Relaxed structures: P63/mmc La(0001) on Fd-3m MgAl2O4(111)

9 cells of La(0001) on 4 of MgAl2O4(111), with [1-210] along [10-1]; the film is strained by +1.3% and +1.3% in the plane and −1.3% along its normal. The learned potential PET-MAD placed the film on the substrate, for up to three pairs of terminations. DFT then relaxed up to 6 Å on each side of the interface, with the rest of the substrate held and the rest of the film rigid, and the same atoms of each slab alone.

The interface (Al64La36Mg32O128), relaxed in r2SCAN+rVV10:
260
Lattice="-11.401 0 0 5.7005 -9.8735 0 0 0 43.2" pbc="T T F"
Al -0.012 -6.591 7.277
Al -2.863 -1.655 7.277
Mg -2.949 -8.285 7.655
Mg 2.952 -8.167 7.73
Mg -5.799 -3.348 7.655
Mg 0.102 -3.23 7.73
O 1.294 -7.36 8.065
O -1.327 -7.348 8.077
O -0.029 -5.072 8.059
O -4.177 -2.411 8.077
O -1.556 -2.423 8.065
O -2.879 -0.136 8.059
O 0.012 -9.866 8.393
O -4.331 -7.351 8.357
O -7.015 -7.343 8.402
O -5.681 -5.011 8.36
O -2.838 -4.929 8.393
O 2.835 -4.948 8.385
O -9.865 -2.406 8.402
O -7.181 -2.414 8.357
O -8.531 -0.074 8.36
O -0.016 -0.011 8.385
Al -4.318 -5.785 9.226
Al -7.168 -0.848 9.226
Al -5.659 -8.197 9.257
Al -7.076 -5.74 9.256
Al -8.509 -3.261 9.257
Al -9.927 -0.804 9.256
Al -0.02 -8.324 9.365
Al -1.519 -5.727 9.363
Al 1.537 -5.695 9.39
Al -2.87 -3.387 9.365
Al -4.369 -0.79 9.363
Al -1.313 -0.758 9.39
O 0.002 -6.58 10.152
O -2.849 -1.643 10.152
O -5.673 -6.567 10.335
O -8.523 -1.63 10.335
O 1.319 -9.112 10.435
O -1.532 -4.175 10.435
O -4.466 -9.161 10.484
O 4.393 -9.172 10.491
O -1.238 -9.094 10.498
O -2.797 -6.398 10.496
O 2.805 -6.421 10.491
O -7.317 -4.224 10.484
O -4.088 -4.157 10.498
O 1.542 -4.235 10.491
O -5.647 -1.461 10.496
O -0.045 -1.484 10.491
Mg -2.892 -8.253 11.065
Mg 2.892 -8.205 11.114
Mg -5.743 -3.316 11.065
Mg 0.042 -3.268 11.114
Al -5.692 -9.868 11.666
Al -8.542 -4.932 11.666
Al -2.869 -4.947 11.687
Al -5.72 -0.011 11.687
Mg -5.702 -6.584 12.228
Mg 0.002 -6.582 12.179
Mg -8.552 -1.647 12.228
Mg -2.849 -1.645 12.179
O -5.7 -8.405 12.909
O 0 -8.405 12.909
O -7.279 -5.671 12.909
O -4.122 -5.671 12.909
O -1.578 -5.671 12.909
O 1.578 -5.671 12.909
O -8.551 -3.468 12.909
O -2.85 -3.468 12.909
O -10.129 -0.734 12.909
O -6.972 -0.734 12.909
O -4.429 -0.734 12.909
O -1.272 -0.734 12.909
O -2.85 -8.228 13.034
O 2.85 -8.228 13.034
O -5.701 -3.291 13.034
O 0 -3.291 13.034
Al -4.275 -9.051 14.01
Al -1.425 -9.051 14.01
Al 1.425 -9.051 14.01
Al 4.275 -9.051 14.01
Al -2.85 -6.582 14.01
Al 2.85 -6.582 14.01
Al -7.126 -4.114 14.01
Al -4.275 -4.114 14.01
Al -1.425 -4.114 14.01
Al 1.425 -4.114 14.01
Al -5.7 -1.646 14.01
Al 0 -1.646 14.01
O -2.85 -4.937 14.986
O 2.85 -4.937 14.986
O -5.7 0 14.986
O 0 0 14.986
O -2.85 -9.697 15.111
O 2.85 -9.697 15.111
O -4.122 -7.494 15.111
O -1.578 -7.494 15.111
O 1.578 -7.494 15.111
O 4.122 -7.494 15.111
O -5.7 -4.76 15.111
O 0 -4.76 15.111
O -6.972 -2.557 15.111
O -4.429 -2.557 15.111
O -1.272 -2.557 15.111
O 1.272 -2.557 15.111
Mg -5.7 -6.582 15.755
Mg 0 -6.582 15.755
Mg -8.551 -1.646 15.755
Mg -2.85 -1.646 15.755
Al -2.85 -8.228 16.337
Al 2.85 -8.228 16.337
Al -5.701 -3.291 16.337
Al 0 -3.291 16.337
Mg -2.85 -4.937 16.919
Mg 2.85 -4.937 16.919
Mg -5.7 0 16.919
Mg 0 0 16.919
O -4.122 -8.962 17.563
O -1.578 -8.962 17.563
O 1.578 -8.962 17.563
O 4.122 -8.962 17.563
O -2.85 -6.759 17.563
O 2.85 -6.759 17.563
O -6.972 -4.026 17.563
O -4.429 -4.026 17.563
O -1.272 -4.026 17.563
O 1.272 -4.026 17.563
O -5.7 -1.823 17.563
O 0 -1.823 17.563
O -5.7 -6.582 17.688
O 0 -6.582 17.688
O -8.551 -1.646 17.688
O -2.85 -1.646 17.688
Al -4.275 -7.405 18.664
Al -1.425 -7.405 18.664
Al 1.425 -7.405 18.664
Al 4.275 -7.405 18.664
Al -5.7 -4.937 18.664
Al 0 -4.937 18.664
Al -7.126 -2.468 18.664
Al -4.275 -2.468 18.664
Al -1.425 -2.468 18.664
Al 1.425 -2.468 18.664
Al -8.551 0 18.664
Al -2.85 0 18.664
O -2.85 -8.228 19.64
O 2.85 -8.228 19.64
O -5.701 -3.291 19.64
O 0 -3.291 19.64
O -5.701 -8.051 19.765
O 0 -8.051 19.765
O -6.972 -5.848 19.765
O -4.429 -5.848 19.765
O -1.272 -5.848 19.765
O 1.272 -5.848 19.765
O -8.551 -3.114 19.765
O -2.85 -3.114 19.765
O -9.823 -0.911 19.765
O -7.279 -0.911 19.765
O -4.122 -0.911 19.765
O -1.578 -0.911 19.765
Mg -5.699 -9.862 20.432
Mg -8.539 -4.943 20.418
Mg -2.859 -4.942 20.382
Mg -5.703 -0.001 20.367
Al -5.71 -6.589 20.964
Al 0.013 -6.594 20.972
Al -8.552 -1.645 20.991
Al -2.848 -1.63 20.965
Mg 0.023 -3.288 21.443
Mg -2.86 -8.247 21.582
Mg 2.848 -8.228 21.585
Mg -5.711 -3.283 21.569
O -6.965 -7.313 22.196
O -4.441 -7.31 22.203
O -1.261 -7.294 22.207
O 1.259 -7.278 22.232
O -5.714 -5.116 22.186
O -7.317 -2.395 22.226
O -4.09 -2.376 22.196
O -8.575 -0.214 22.239
O -2.816 -0.207 22.221
O -0.007 -9.87 22.308
O -2.818 -4.91 22.334
O 0 -5.005 22.369
O 2.826 -4.933 22.392
O -9.91 -2.435 22.383
O -1.473 -2.433 22.352
O -11.379 -0.027 22.4
Al -5.699 -8.211 23.341
Al -0.003 -8.23 23.295
Al -7.138 -5.772 23.307
Al -4.324 -5.77 23.26
Al -1.447 -5.789 23.298
Al -2.886 -3.28 23.3
Al -7.142 -0.831 23.307
Al -4.255 -0.825 23.288
Al 1.493 -5.783 23.435
Al -8.5 -3.338 23.4
Al -9.972 -0.773 23.442
Al -1.406 -0.767 23.413
Mg -0.007 -3.287 23.911
O -5.731 -6.558 24.329
O -0.013 -6.588 24.344
O -2.872 -6.415 24.325
O -4.158 -4.202 24.328
O -2.84 -1.664 24.341
O -5.687 -1.464 24.349
O 1.264 -9.153 24.359
O -1.273 -9.143 24.396
O 4.403 -9.071 24.384
O -4.331 -9.042 24.396
O 2.891 -6.508 24.421
O -7.174 -4.197 24.411
O -8.535 -1.675 24.372
O -1.608 -4.191 24.558
O 1.531 -4.192 24.568
O -0.027 -1.491 24.59
Mg 2.804 -8.318 25.124
Mg -5.642 -3.217 25.106
Mg -2.766 -8.15 25.203
Al -3.027 -5.038 25.547
Al -5.678 -0.027 25.564
La -5.594 -9.293 26.412
La -7.012 -5.795 26.388
La -9.056 -2.625 26.506
La -1.876 -2.267 26.549
La 0.258 -5.866 26.568
La -1.833 -9.332 28.272
La 1.952 -9.046 28.255
La -5.346 -2.575 28.312
La -3.524 -6.118 28.358
La 2.287 -4.916 29.81
La 0.346 -1.522 29.762
La 4.151 -8.048 30.244
La -1.447 -4.69 30.152
La -3.684 -8.25 30.549
La -5.508 -4.881 30.49
La -7.532 -1.628 30.546
La -3.317 -1.586 30.527
La 0.196 -7.952 30.564
La -5.405 -9.26 33.392
La -1.605 -9.26 33.392
La 2.195 -9.26 33.392
La -7.306 -5.969 33.392
La -3.505 -5.969 33.392
La 0.295 -5.969 33.392
La -9.206 -2.678 33.392
La -5.405 -2.678 33.392
La -1.605 -2.678 33.392
La -5.429 -7.06 36.128
La -1.629 -7.06 36.128
La 2.172 -7.06 36.128
La -7.329 -3.769 36.128
La -3.529 -3.769 36.128
La 0.271 -3.769 36.128
La -9.229 -0.477 36.128
La -5.429 -0.477 36.128
La -1.629 -0.477 36.128

The strained slab of P63/mmc La(0001) alone (La36), relaxed in r2SCAN+rVV10:
36
Lattice="-11.401 0 0 5.7005 -9.8735 0 0 0 21.6" pbc="T T F"
La -5.311 -9.194 6.467
La -1.512 -9.193 6.466
La 2.289 -9.195 6.465
La -7.212 -5.903 6.466
La -3.412 -5.903 6.466
La 0.389 -5.903 6.466
La -9.113 -2.612 6.465
La -5.311 -2.612 6.466
La -1.511 -2.611 6.467
La -3.497 -8.047 9.295
La 0.303 -8.047 9.295
La 4.103 -8.047 9.295
La -5.398 -4.756 9.295
La -1.597 -4.756 9.294
La 2.203 -4.756 9.295
La -7.298 -1.464 9.294
La -3.497 -1.464 9.295
La 0.303 -1.464 9.295
La -5.361 -9.159 12.353
La -1.56 -9.159 12.353
La 2.24 -9.159 12.353
La -7.261 -5.868 12.353
La -3.46 -5.868 12.353
La 0.34 -5.868 12.353
La -9.161 -2.576 12.353
La -5.361 -2.576 12.353
La -1.56 -2.576 12.353
La -5.384 -6.958 15.089
La -1.584 -6.958 15.089
La 2.217 -6.958 15.089
La -7.284 -3.667 15.089
La -3.484 -3.667 15.089
La 0.317 -3.667 15.089
La -9.184 -0.376 15.089
La -5.384 -0.376 15.089
La -1.584 -0.376 15.089
